Relaxed structures from a DFT study of interstitial Mg at the Lomer edge dislocation in Si (Fd-3m)

They can include metastable forms and reference structures, such as a clean host or a free molecule. Learned potentials proposed many of the starting structures, and made any amorphous part.

The defect in the dipole's cell (MgSi560, charge +2), relaxed in r2SCAN:
561
Lattice="19.118 -19.3038 -1.9265 19.1181 19.3038 1.9234 0 0 15.3992" pbc="T T T"
Si 19.209 -17.249 -0.001
Si 21.224 -15.864 -0.002
Si 17.408 -15.832 -0.002
Si 15.895 -11.677 -0.001
Si 19.63 -11.739 -0.002
Si 23.469 -11.733 -0.002
Si 12.127 -11.548 -0.001
Si 25.45 -10.37 -0.003
Si 10.194 -10.287 -0.001
Si 14.053 -10.289 -0.001
Si 17.786 -10.318 -0.002
Si 21.553 -10.345 -0.003
Si 8.274 -6.471 -0.001
Si 12.114 -6.471 -0.001
Si 15.823 -6.31 -0.001
Si 19.523 -6.197 -0.002
Si 23.385 -6.174 -0.004
Si 27.342 -6.045 -0.003
Si 31.282 -6.044 -0.003
Si 10.193 -5.237 -0.001
Si 6.491 -5.022 -0.001
Si 13.896 -5.022 -0.001
Si 17.574 -4.816 -0.002
Si 21.387 -4.809 -0.004
Si 25.28 -4.751 -0.016
Si 33.344 -4.751 -0.015
Si 29.311 -4.589 -0.037
Si 9.003 -1.245 -0.001
Si 11.384 -1.245 -0.001
Si 5.415 -0.766 0
Si 14.971 -0.765 -0.002
Si 1.549 -0.712 -0.001
Si 18.839 -0.712 -0.003
Si 22.706 -0.671 -0.007
Si 35.919 -0.67 -0.008
Si 26.635 -0.536 -0.018
Si 31.989 -0.535 -0.018
Si 18.861 -18.59 1.925
Si 17.586 -14.481 1.925
Si 21.399 -14.495 1.923
Si 19.538 -13.104 1.923
Si 23.399 -13.135 1.923
Si 15.833 -12.988 1.924
Si 10.194 -9.008 1.925
Si 14.049 -9.007 1.924
Si 17.781 -8.984 1.924
Si 21.548 -8.957 1.923
Si 25.445 -8.937 1.923
Si 29.312 -8.932 1.923
Si 8.261 -7.745 1.925
Si 12.125 -7.744 1.924
Si 15.893 -7.621 1.924
Si 19.625 -7.562 1.923
Si 23.467 -7.572 1.922
Si 27.375 -7.49 1.922
Si 10.193 -3.992 1.924
Si 6.585 -3.723 1.925
Si 13.802 -3.723 1.924
Si 17.38 -3.462 1.923
Si 21.196 -3.444 1.923
Si 25.097 -3.383 1.922
Si 33.529 -3.383 1.924
Si 29.311 -3.18 1.922
Si 8.505 -2.477 1.924
Si 11.881 -2.477 1.924
Si 4.991 -2.098 1.925
Si 15.396 -2.097 1.923
Si 19.186 -2.052 1.923
Si 23.026 -2.016 1.923
Si 35.599 -2.016 1.922
Si 26.959 -1.906 1.922
Si 31.665 -1.907 1.922
Mg 29.312 -0.337 1.921
Si 7.941 1.895 1.924
Si 12.446 1.895 1.924
Si 3.943 2.021 1.925
Si 16.444 2.021 1.923
Si 20.297 2.055 1.923
Si 24.084 2.11 1.923
Si 34.541 2.111 1.921
Si 27.611 2.516 1.922
Si 31.014 2.516 1.923
Si 10.193 3.111 1.924
Si 6.048 3.344 1.924
Si 14.339 3.343 1.924
Si 18.282 3.44 1.924
Si 22.098 3.471 1.924
Si 25.674 3.739 1.923
Si 32.95 3.739 1.922
Si 29.312 4.014 1.922
Si 8.257 7.482 1.924
Si 12.13 7.482 1.924
Si 16.036 7.57 1.924
Si 19.877 7.565 1.924
Si 23.611 7.627 1.923
Si 27.379 7.755 1.923
Si 10.194 8.924 1.923
Si 14.056 8.933 1.924
Si 17.952 8.957 1.924
Si 21.72 8.986 1.923
Si 25.453 9.014 1.923
Si 23.683 12.993 1.923
Si 16.121 13.13 1.923
Si 19.982 13.106 1.923
Si 18.119 14.495 1.922
Si 21.931 14.487 1.923
Si 21.223 -15.865 3.848
Si 17.402 -15.838 3.849
Si 15.895 -11.677 3.85
Si 19.629 -11.739 3.849
Si 23.469 -11.733 3.848
Si 25.449 -10.371 3.848
Si 10.194 -10.288 3.85
Si 14.052 -10.291 3.849
Si 17.785 -10.318 3.849
Si 21.553 -10.346 3.848
Si 8.274 -6.471 3.85
Si 12.113 -6.471 3.849
Si 15.822 -6.311 3.849
Si 19.523 -6.198 3.849
Si 23.384 -6.174 3.849
Si 27.342 -6.045 3.848
Si 31.282 -6.045 3.849
Si 10.193 -5.237 3.849
Si 6.491 -5.022 3.85
Si 13.896 -5.022 3.849
Si 17.573 -4.816 3.849
Si 21.386 -4.809 3.85
Si 9.003 -1.244 3.849
Si 11.384 -1.245 3.849
Si 14.971 -0.765 3.849
Si 18.839 -0.711 3.849
Si 7.548 0.546 3.849
Si 12.838 0.546 3.849
Si 16.777 0.669 3.849
Si 20.644 0.714 3.849
Si 24.497 0.781 3.847
Si 34.127 0.782 3.846
Si 10.193 4.572 3.849
Si 6.171 4.74 3.849
Si 14.216 4.74 3.849
Si 18.107 4.808 3.849
Si 29.312 5.256 3.848
Si 8.233 6.035 3.849
Si 12.154 6.035 3.849
Si 16.105 6.168 3.849
Si 19.968 6.199 3.849
Si 23.672 6.316 3.849
Si 27.386 6.481 3.848
Si 31.238 6.482 3.847
Si 17.958 10.346 3.849
Si 21.725 10.32 3.849
Si 25.457 10.296 3.849
Si 14.06 10.367 3.849
Si 16.039 11.731 3.849
Si 19.88 11.741 3.849
Si 23.613 11.682 3.848
Si 12.13 11.814 3.849
Si 22.125 15.841 3.849
Si 18.31 15.859 3.849
Si 20.319 17.251 3.848
Si 19.207 -17.249 3.85
Si 12.127 -11.551 3.851
Si 25.28 -4.751 3.861
Si 33.345 -4.752 3.862
Si 29.312 -4.589 3.882
Si 5.415 -0.766 3.85
Si 1.549 -0.711 3.851
Si 22.705 -0.671 3.853
Si 35.919 -0.67 3.852
Si 26.635 -0.536 3.863
Si 31.989 -0.536 3.863
Si 3.61 0.669 3.85
Si 28.09 1.289 3.862
Si 30.536 1.289 3.863
Si 21.92 4.822 3.85
Si 25.604 5.033 3.851
Si 33.02 5.034 3.85
Si 18.859 -18.593 5.774
Si 17.585 -14.484 5.775
Si 21.399 -14.496 5.773
Si 19.537 -13.106 5.773
Si 23.399 -13.135 5.773
Si 15.831 -12.993 5.772
Si 10.194 -9.009 5.775
Si 14.048 -9.008 5.774
Si 17.78 -8.984 5.774
Si 21.548 -8.957 5.773
Si 25.446 -8.936 5.773
Si 29.312 -8.93 5.773
Si 8.262 -7.746 5.775
Si 12.125 -7.745 5.774
Si 15.892 -7.622 5.774
Si 19.625 -7.563 5.774
Si 23.466 -7.572 5.775
Si 27.375 -7.487 5.777
Si 10.193 -3.992 5.774
Si 6.584 -3.722 5.774
Si 13.803 -3.722 5.774
Si 17.382 -3.461 5.773
Si 21.205 -3.439 5.774
Si 25.152 -3.339 5.774
Si 33.474 -3.341 5.775
Si 29.312 -3.105 5.784
Si 8.505 -2.477 5.774
Si 11.882 -2.477 5.774
Si 4.989 -2.098 5.775
Si 15.397 -2.097 5.773
Si 19.19 -2.053 5.774
Si 23.044 -2.022 5.776
Si 35.579 -2.022 5.776
Si 27.055 -1.899 5.78
Si 31.57 -1.899 5.78
Si 7.941 1.895 5.774
Si 12.446 1.895 5.774
Si 3.943 2.021 5.775
Si 16.444 2.021 5.774
Si 20.299 2.055 5.775
Si 24.09 2.101 5.781
Si 34.535 2.102 5.779
Si 27.625 2.501 5.82
Si 31.001 2.501 5.822
Si 10.193 3.111 5.774
Si 6.047 3.344 5.774
Si 14.339 3.343 5.774
Si 18.283 3.439 5.774
Si 22.104 3.465 5.774
Si 25.686 3.723 5.77
Si 32.939 3.724 5.77
Si 29.313 4.009 5.77
Si 8.257 7.482 5.774
Si 12.13 7.482 5.774
Si 16.036 7.569 5.774
Si 19.877 7.564 5.774
Si 23.611 7.626 5.774
Si 27.38 7.753 5.775
Si 10.194 8.924 5.775
Si 14.056 8.933 5.775
Si 17.953 8.956 5.775
Si 21.72 8.986 5.774
Si 25.454 9.012 5.774
Si 23.683 12.993 5.773
Si 16.122 13.129 5.776
Si 19.982 13.105 5.775
Si 18.119 14.495 5.776
Si 21.932 14.487 5.774
Si 19.207 -17.249 7.698
Si 21.223 -15.866 7.698
Si 17.4 -15.841 7.698
Si 15.892 -11.681 7.699
Si 19.629 -11.739 7.698
Si 23.47 -11.733 7.697
Si 12.126 -11.554 7.698
Si 25.45 -10.37 7.698
Si 10.194 -10.291 7.699
Si 14.051 -10.292 7.698
Si 17.783 -10.321 7.698
Si 21.552 -10.346 7.698
Si 8.274 -6.471 7.699
Si 12.114 -6.471 7.699
Si 15.823 -6.31 7.698
Si 19.525 -6.195 7.698
Si 23.391 -6.166 7.696
Si 27.347 -6.035 7.698
Si 31.277 -6.035 7.698
Si 10.193 -5.237 7.699
Si 6.491 -5.022 7.699
Si 13.897 -5.022 7.699
Si 17.574 -4.816 7.698
Si 21.389 -4.808 7.698
Si 25.286 -4.74 7.698
Si 33.339 -4.742 7.699
Si 29.312 -4.576 7.704
Si 9.003 -1.244 7.699
Si 11.384 -1.245 7.699
Si 5.415 -0.766 7.7
Si 14.971 -0.765 7.698
Si 1.548 -0.711 7.7
Si 18.84 -0.711 7.699
Si 22.709 -0.669 7.7
Si 35.915 -0.668 7.699
Si 26.65 -0.546 7.702
Si 31.976 -0.545 7.701
Si 7.548 0.546 7.699
Si 12.838 0.546 7.699
Si 3.609 0.668 7.7
Si 16.778 0.669 7.698
Si 20.647 0.711 7.699
Si 24.516 0.764 7.701
Si 34.109 0.765 7.699
Si 28.122 1.229 7.713
Si 30.503 1.229 7.714
Si 10.194 4.572 7.699
Si 6.171 4.741 7.699
Si 14.216 4.74 7.699
Si 18.107 4.808 7.699
Si 21.922 4.819 7.7
Si 25.606 5.025 7.699
Si 33.018 5.026 7.699
Si 29.313 5.245 7.705
Si 8.233 6.035 7.699
Si 12.154 6.035 7.699
Si 16.106 6.168 7.699
Si 19.97 6.197 7.699
Si 23.675 6.31 7.696
Si 27.388 6.474 7.697
Si 31.237 6.475 7.696
Si 17.958 10.346 7.7
Si 21.726 10.319 7.699
Si 25.457 10.295 7.699
Si 14.06 10.367 7.699
Si 16.039 11.731 7.702
Si 19.88 11.74 7.7
Si 23.613 11.681 7.698
Si 12.131 11.816 7.704
Si 22.123 15.842 7.699
Si 18.301 15.865 7.7
Si 20.315 17.25 7.699
Si 18.859 -18.593 9.622
Si 17.585 -14.484 9.621
Si 21.399 -14.495 9.622
Si 19.537 -13.106 9.622
Si 23.399 -13.135 9.622
Si 15.831 -12.993 9.625
Si 10.194 -9.009 9.623
Si 14.049 -9.008 9.623
Si 17.781 -8.984 9.622
Si 21.55 -8.954 9.622
Si 25.448 -8.934 9.622
Si 29.312 -8.927 9.622
Si 8.261 -7.746 9.624
Si 12.125 -7.745 9.623
Si 15.893 -7.622 9.623
Si 19.626 -7.562 9.622
Si 23.469 -7.568 9.622
Si 27.375 -7.484 9.622
Si 10.193 -3.992 9.624
Si 6.585 -3.722 9.624
Si 13.803 -3.722 9.623
Si 17.383 -3.46 9.622
Si 21.207 -3.438 9.622
Si 25.154 -3.343 9.622
Si 33.472 -3.344 9.623
Si 29.313 -3.107 9.622
Si 8.505 -2.477 9.624
Si 11.882 -2.477 9.624
Si 4.989 -2.098 9.624
Si 15.397 -2.097 9.623
Si 19.191 -2.054 9.623
Si 23.047 -2.023 9.623
Si 35.577 -2.023 9.622
Si 27.052 -1.902 9.622
Si 31.573 -1.902 9.622
Si 7.941 1.895 9.624
Si 12.446 1.895 9.624
Si 3.943 2.021 9.624
Si 16.444 2.021 9.623
Si 20.299 2.054 9.623
Si 24.093 2.1 9.623
Si 34.532 2.101 9.621
Si 27.617 2.484 9.621
Si 31.009 2.484 9.623
Si 10.193 3.111 9.624
Si 6.047 3.343 9.624
Si 14.339 3.343 9.624
Si 18.283 3.438 9.623
Si 22.107 3.461 9.623
Si 25.691 3.721 9.622
Si 32.933 3.721 9.622
Si 29.313 3.988 9.622
Si 8.257 7.483 9.624
Si 12.13 7.482 9.624
Si 16.036 7.57 9.624
Si 19.877 7.564 9.624
Si 23.614 7.622 9.622
Si 27.38 7.749 9.622
Si 10.194 8.925 9.625
Si 14.056 8.934 9.625
Si 17.953 8.957 9.625
Si 21.723 8.983 9.623
Si 25.455 9.01 9.623
Si 23.683 12.993 9.623
Si 16.115 13.136 9.624
Si 19.98 13.107 9.624
Si 18.116 14.496 9.624
Si 21.931 14.487 9.624
Si 19.208 -17.249 11.546
Si 21.223 -15.865 11.547
Si 17.403 -15.838 11.547
Si 15.895 -11.677 11.547
Si 19.63 -11.738 11.546
Si 23.47 -11.733 11.547
Si 12.127 -11.55 11.546
Si 25.45 -10.37 11.546
Si 10.194 -10.288 11.548
Si 14.052 -10.29 11.547
Si 17.786 -10.318 11.547
Si 21.553 -10.345 11.546
Si 8.274 -6.471 11.548
Si 12.114 -6.471 11.548
Si 15.823 -6.31 11.548
Si 19.525 -6.196 11.547
Si 23.391 -6.166 11.547
Si 27.347 -6.035 11.546
Si 31.277 -6.035 11.547
Si 10.193 -5.237 11.549
Si 6.491 -5.022 11.549
Si 13.896 -5.022 11.548
Si 17.574 -4.816 11.547
Si 21.389 -4.808 11.546
Si 25.285 -4.741 11.545
Si 33.339 -4.741 11.547
Si 29.312 -4.576 11.541
Si 9.003 -1.245 11.548
Si 11.384 -1.245 11.549
Si 5.415 -0.766 11.549
Si 14.971 -0.765 11.548
Si 1.548 -0.711 11.549
Si 18.84 -0.711 11.547
Si 22.709 -0.669 11.545
Si 35.915 -0.668 11.544
Si 26.649 -0.545 11.543
Si 31.976 -0.545 11.543
Si 7.548 0.545 11.549
Si 12.838 0.546 11.548
Si 3.609 0.668 11.549
Si 16.778 0.669 11.548
Si 20.647 0.711 11.547
Si 24.516 0.764 11.545
Si 34.109 0.765 11.543
Si 28.122 1.23 11.53
Si 30.503 1.229 11.531
Si 10.194 4.572 11.549
Si 6.172 4.741 11.549
Si 14.215 4.74 11.549
Si 18.107 4.808 11.548
Si 21.921 4.819 11.546
Si 25.606 5.025 11.545
Si 33.018 5.025 11.545
Si 29.313 5.246 11.539
Si 8.233 6.035 11.549
Si 12.154 6.035 11.549
Si 16.105 6.168 11.549
Si 19.969 6.197 11.548
Si 23.675 6.311 11.549
Si 27.387 6.474 11.548
Si 31.237 6.475 11.547
Si 17.956 10.348 11.549
Si 21.725 10.32 11.547
Si 25.457 10.295 11.547
Si 14.058 10.37 11.549
Si 16.037 11.735 11.549
Si 19.879 11.741 11.548
Si 23.613 11.681 11.547
Si 12.131 11.819 11.549
Si 22.122 15.842 11.548
Si 18.299 15.866 11.549
Si 20.314 17.25 11.548
Si 27.625 2.503 13.422
Si 31.001 2.501 13.423
Si 18.862 -18.59 13.472
Si 17.587 -14.481 13.47
Si 21.4 -14.495 13.472
Si 19.539 -13.104 13.471
Si 23.4 -13.135 13.472
Si 15.834 -12.988 13.472
Si 10.194 -9.008 13.473
Si 14.049 -9.007 13.472
Si 17.781 -8.983 13.472
Si 21.548 -8.956 13.471
Si 25.446 -8.936 13.472
Si 29.312 -8.929 13.472
Si 8.261 -7.745 13.473
Si 12.126 -7.745 13.473
Si 15.893 -7.621 13.473
Si 19.625 -7.562 13.471
Si 23.467 -7.572 13.469
Si 27.375 -7.488 13.467
Si 10.193 -3.992 13.473
Si 6.585 -3.722 13.474
Si 13.803 -3.722 13.473
Si 17.382 -3.461 13.472
Si 21.205 -3.439 13.471
Si 25.152 -3.34 13.469
Si 33.473 -3.34 13.471
Si 29.312 -3.105 13.461
Si 8.505 -2.477 13.473
Si 11.882 -2.477 13.473
Si 4.989 -2.098 13.474
Si 15.397 -2.097 13.472
Si 19.19 -2.053 13.472
Si 23.045 -2.022 13.468
Si 35.579 -2.021 13.468
Si 27.055 -1.899 13.464
Si 31.57 -1.899 13.464
Si 7.941 1.895 13.473
Si 12.446 1.895 13.473
Si 3.943 2.021 13.474
Si 16.444 2.021 13.473
Si 20.298 2.055 13.471
Si 24.089 2.101 13.465
Si 34.536 2.102 13.463
Si 10.193 3.111 13.473
Si 6.047 3.344 13.473
Si 14.339 3.343 13.473
Si 18.283 3.439 13.473
Si 22.104 3.465 13.472
Si 25.685 3.724 13.475
Si 32.94 3.724 13.474
Si 29.314 4.009 13.474
Si 8.258 7.483 13.473
Si 12.13 7.483 13.473
Si 16.035 7.57 13.473
Si 19.876 7.565 13.472
Si 23.611 7.627 13.471
Si 27.38 7.753 13.47
Si 10.194 8.926 13.472
Si 14.055 8.934 13.473
Si 17.952 8.957 13.473
Si 21.72 8.986 13.472
Si 25.454 9.012 13.472
Si 23.683 12.993 13.472
Si 16.115 13.137 13.474
Si 19.98 13.107 13.473
Si 18.116 14.496 13.473
Si 21.931 14.487 13.473
Si 7.548 0.546 15.398
Si 12.838 0.546 15.398
Si 3.61 0.669 15.399
Si 16.777 0.669 15.397
Si 20.644 0.714 15.397
Si 24.497 0.782 15.398
Si 34.128 0.782 15.397
Si 28.088 1.29 15.38
Si 30.534 1.289 15.381
Si 10.194 4.572 15.398
Si 6.172 4.741 15.398
Si 14.215 4.74 15.398
Si 18.106 4.809 15.398
Si 21.92 4.822 15.396
Si 25.604 5.034 15.394
Si 33.02 5.034 15.393
Si 29.313 5.256 15.396
Si 8.233 6.035 15.398
Si 12.154 6.035 15.398
Si 16.105 6.168 15.398
Si 19.968 6.2 15.398
Si 23.672 6.316 15.396
Si 27.387 6.481 15.397
Si 31.238 6.483 15.396
Si 17.958 10.346 15.398
Si 21.724 10.321 15.397
Si 25.457 10.296 15.397
Si 14.059 10.368 15.398
Si 16.039 11.731 15.396
Si 19.88 11.741 15.397
Si 23.613 11.682 15.397
Si 12.131 11.817 15.394
Si 22.123 15.842 15.398
Si 18.301 15.865 15.397
Si 20.315 17.25 15.397
